Relaxed crystal structures

WOs (P4/mmm), relaxed in r2SCAN:
{"group": "P4/mmm", "cell": {"a": 2.785, "c": 3.866}, "sites": [["W", "1a", 0, 0, 0], ["Os", "1d", 0.5, 0.5, 0.5]]}
